Monoclinic Fr2Ag3Cl5 from first principles

This crystal was built from Fr2Na3Br5 (C2/m; itself a constructed crystal) by replacing Br by Cl, then replacing Na by Ag.

How was it computed?
Structure relaxed by HSE06 in our DFT code. Also run on that structure: r2SCAN+SOC (our DFT code). Relaxed separately: r2SCAN (our DFT code).

Computing times, on virtual CPUs of a shared Intel Xeon server
Method | k-points | One run
HSE06 (our DFT code) | 4×4×4 | 2.4 min on 4 CPUs
r2SCAN (our DFT code) | 6×6×6 | 2.2 min on 2 CPUs
TASK (VASP) | 6×6×6 | not given
r2SCAN+SOC (our DFT code) | 6×6×6 | 2.3 min on 6 CPUs
DD-r2SCANH (our DFT code) | 4×4×4 | 3.9 min on 4 CPUs
One run is the wall time to compute the 10-atom cell from scratch, at fixed geometry with those k-points, plus any analysis of its bands, orbitals and charges, which differs between methods. One run of DD-r2SCANH (our DFT code) leaves out the run for its permittivity. Semilocal runs correct the energies, forces and stresses of HSE06 (our DFT code) for a coarse k-mesh, and a single run's time leaves them out.

An atom moved by 1.2 Å as the cell relaxed, so its bonds may not be those that it was built with. The cell's proportions changed by 38% as it relaxed. The HSE06 k-mesh is coarse, which can put its gap about 0.05 eV off.

Where are the atoms?
The crystal is monoclinic (C2/m). Its primitive cell in fractional coordinates:
a, b, c = 4.455, 8.111, 10.066 Å; α, β, γ = 65.65°, 102.78°, 105.94°
Ag 0 0 0
Ag 0.5578 0.8287 0.2869
Ag 0.4422 0.1713 0.7131
Cl 0.5 0.5 0.5
Cl 0.8537 0.0125 0.695
Cl 0.1463 0.9875 0.305
Cl 0.6002 0.2529 0.9475
Cl 0.3998 0.7471 0.0525
Fr 0.8205 0.3647 0.2762
Fr 0.1795 0.6353 0.7238

Fr has 7 Cl at 3.56 to 3.71 Å.

What does the calculation predict?
Property | HSE06 | r2SCAN | r2SCAN+SOC
Band gap (eV) | 3.65 | 2.54 | 2.65
Formation energy (eV/atom) | −1.182 | −1.270 | n/a
Volume per atom (Å³) | 31.62 | 30.18 | n/a
Harmonic-mean electron mass (m_e) | n/a | 0.399 | 0.382
Highest TO phonon at Γ (cm⁻¹) | 213 | 211 | n/a

In HSE06 the gap is indirect. The hybrid DD-r2SCANH in our DFT code disagrees on the band gap, giving 5.26 eV. TASK in the program VASP disagrees on the harmonic-mean electron mass, giving 0.503 m_e.

What is known of its stability?
At 0 K, HSE06 finds it unstable, with imaginary vibration at the zone centre (down to 47i cm⁻¹).